Relaxed crystal structures

RbAlTiO4 (P21), relaxed in r2SCAN:
{"group": "P2_1", "cell": {"a": 5.658, "b": 8.066, "c": 5.662, "beta": 90.01}, "sites": [["Rb", "2a", 0.7576, 0.5, 0.758], ["Ti", "2a", 0.7612, -0.0009, 0.7428], ["Al", "2a", 0.7379, 0.2491, 0.2425], ["O", "2a", 0.813, 0.1386, 0.9876], ["O", "2a", 0.6887, 0.1144, 0.4788], ["O", "2a", 0.5209, 0.8604, 0.8146], ["O", "2a", 0.0292, 0.8828, 0.6887]]}

KAlTiO4 (Pna21), relaxed in r2SCAN:
{"group": "Pna2_1", "cell": {"a": 8.503, "b": 9.422, "c": 5.577}, "sites": [["K", "4a", 0.4987, 0.2166, 0.75], ["Ti", "4a", 0.2061, 0.0766, 0.2792], ["Al", "4a", 0.2936, 0.4194, 0.2791], ["O", "4a", -0.0022, 0.0612, 0.2624], ["O", "4a", 0.2538, 0.2509, 0.3973], ["O", "4a", 0.2821, -0.0558, 0.4887], ["O", "4a", 0.2846, 0.0458, -0.0202]]}

KAlTiO4 (I-4), relaxed in r2SCAN:
{"group": "I-4", "cell": {"a": 5.512, "c": 7.987}, "sites": [["K", "2a", 0, 0, 0], ["Al", "2c", 0, 0.5, 0.25], ["Ti", "2b", 0, 0, 0.5], ["O", "8g", 0.0945, 0.2547, 0.3726]]}

KAlTiO4 (Pc), no spin, relaxed in r2SCAN:
{"group": "Pn", "cell": {"a": 5.526, "b": 5.644, "c": 7.802, "beta": 90.08}, "sites": [["K", "2a", 0.02, 0.7649, 0.5], ["Ti", "2a", 0.0113, 0.7817, -0.0055], ["Al", "2a", 0.512, 0.7171, 0.2444], ["O", "2a", 0.2114, 0.7387, 0.1753], ["O", "2a", 0.7011, 0.7656, 0.0682], ["O", "2a", 0.0632, 0.0741, 0.9058], ["O", "2a", 0.0659, 0.5654, 0.8277]]}

RbAlTiO4 (C2), relaxed in r2SCAN:
{"group": "C2", "cell": {"a": 8.034, "b": 8.089, "c": 12.669, "beta": 108.43}, "sites": [["Rb", "2a", 0, 0.52, 0], ["Rb", "4c", 0.157, -0.011, 0.3327], ["Ti", "2a", 0, -0.0179, 0], ["Ti", "4c", 0.1426, 0.5082, 0.3334], ["Al", "4c", 0.3064, 0.2572, 0.1653], ["Al", "2b", 0, 0.2347, 0.5], ["O", "4c", 0.1454, 0.1088, 0.1075], ["O", "4c", 0.8726, 0.8488, 0.06], ["O", "4c", 0.3177, 0.6085, 0.4404], ["O", "4c", 0.037, 0.3569, 0.396], ["O", "4c", 0.9839, 0.663, 0.2636], ["O", "4c", 0.2253, 0.4121, 0.2314]]}

RbAlTiO4 (Cm), relaxed in r2SCAN:
{"group": "Cm", "cell": {"a": 9.73, "b": 5.777, "c": 5.574, "beta": 124.89}, "sites": [["Rb", "2a", 0, 0, 0], ["Al", "2a", 0.2638, 0, 0.761], ["Ti", "2a", 0.5135, 0, 0.5109], ["O", "2a", 0.3384, 0, 0.1303], ["O", "2a", 0.4354, 0, 0.7373], ["O", "4b", 0.1413, 0.2458, 0.5891]]}

RbAlTiO4 (Pnn2), no spin, relaxed in r2SCAN:
{"group": "Pnn2", "cell": {"a": 9.056, "b": 9.612, "c": 5.47}, "sites": [["Rb", "2a", 0, 0, 0.5], ["Rb", "2b", 0, 0.5, 0.0138], ["Ti", "4c", 0.1982, 0.8345, 0.0022], ["Al", "4c", 0.1918, 0.1693, 0.0028], ["O", "4c", 1.001, 0.8301, 1.0367], ["O", "4c", 0.2609, 0.0066, 0.0961], ["O", "4c", 0.2727, 0.697, 0.1911], ["O", "4c", 0.2397, 0.8062, 0.6814]]}

KAlTiO4 (Pnn2), relaxed in r2SCAN:
{"group": "Pnn2", "cell": {"a": 8.825, "b": 9.486, "c": 5.348}, "sites": [["K", "2a", 0, 0, 0.4976], ["K", "2b", 0, 0.5, 0], ["Ti", "4c", 0.2029, 0.836, 0.0062], ["Al", "4c", 0.193, 0.1705, 0.0068], ["O", "4c", 0.0027, 0.8302, 0.0638], ["O", "4c", 0.2707, 0.0089, 0.1055], ["O", "4c", 0.2853, 0.6926, 0.1826], ["O", "4c", 0.2328, 0.8143, 0.6723]]}

KAlTiO4 (Pnn2), relaxed in PBEsol:
{"group": "Pnn2", "cell": {"a": 8.83, "b": 9.472, "c": 5.351}, "sites": [["K", "2a", 0, 0, 0.4976], ["K", "2b", 0, 0.5, -0.0082], ["Ti", "4c", 0.2037, 0.8365, 0.0078], ["Al", "4c", 0.1924, 0.171, 0.0086], ["O", "4c", 0.0039, 0.83, 0.0654], ["O", "4c", 0.2711, 0.0091, 0.1088], ["O", "4c", 0.2867, 0.6933, 0.1833], ["O", "4c", 0.2338, 0.8158, 0.6745]]}

RbAlTiO4 (Pmm2), relaxed in r2SCAN:
{"group": "Pmm2", "cell": {"a": 9.139, "b": 9.651, "c": 5.417}, "sites": [["Rb", "1a", 0, 0, 0.5], ["Rb", "1d", 0.5, 0.5, -0.0115], ["Rb", "1b", 0, 0.5, -0.063], ["Rb", "1c", 0.5, 0, 0.5127], ["Ti", "4i", 0.1995, 0.173, -0.0042], ["Al", "4i", 0.3144, 0.3386, 0.4999], ["O", "2g", 0, 0.1669, 0.0405], ["O", "2e", 0.2696, 0, 0.0858], ["O", "2h", 0.5, 0.3162, 0.5358], ["O", "2f", 0.251, 0.5, 0.5912], ["O", "4i", 0.2702, 0.3075, 0.1832], ["O", "4i", 0.2287, 0.2035, 0.6742]]}

KAlTiO4 (P63), relaxed in r2SCAN:
{"group": "P6_3", "cell": {"a": 9.316, "c": 9.046}, "sites": [["K", "2a", 0, 0, 0.003], ["K", "2b", "1/3", "2/3", 0.0127], ["K", "2b", "1/3", "2/3", 0.5134], ["Ti", "6c", 0.0125, 0.3396, 0.3085], ["Al", "6c", 0.0128, 0.3363, 0.6931], ["O", "6c", 0.081, 0.5465, 0.238], ["O", "6c", 0.0575, 0.3577, 0.5035], ["O", "6c", 0.1249, 0.2481, 0.2259], ["O", "6c", 0.2035, 0.412, 0.7848]]}

KAlTiO4 (P63), relaxed in r2SCAN:
{"group": "P6_3", "cell": {"a": 10.914, "c": 8.683}, "sites": [["K", "2a", 0, 0, 0], ["K", "6c", 0.5276, 0.0488, -0.0027], ["Ti", "6c", 0.3294, 0.1798, 0.3138], ["Ti", "2b", "1/3", "2/3", 0.1889], ["Al", "6c", 0.1478, 0.3279, 0.2029], ["Al", "2b", "1/3", "2/3", 0.7839], ["O", "6c", 0.1869, 0.1908, 0.2202], ["O", "6c", 0.2926, 0.999, 0.3166], ["O", "6c", 0.4983, 0.2923, 0.2185], ["O", "6c", 0.2925, 0.4924, 0.2582], ["O", "6c", 0.3344, 0.2343, 0.5111], ["O", "2b", "1/3", "2/3", 0.9845]]}
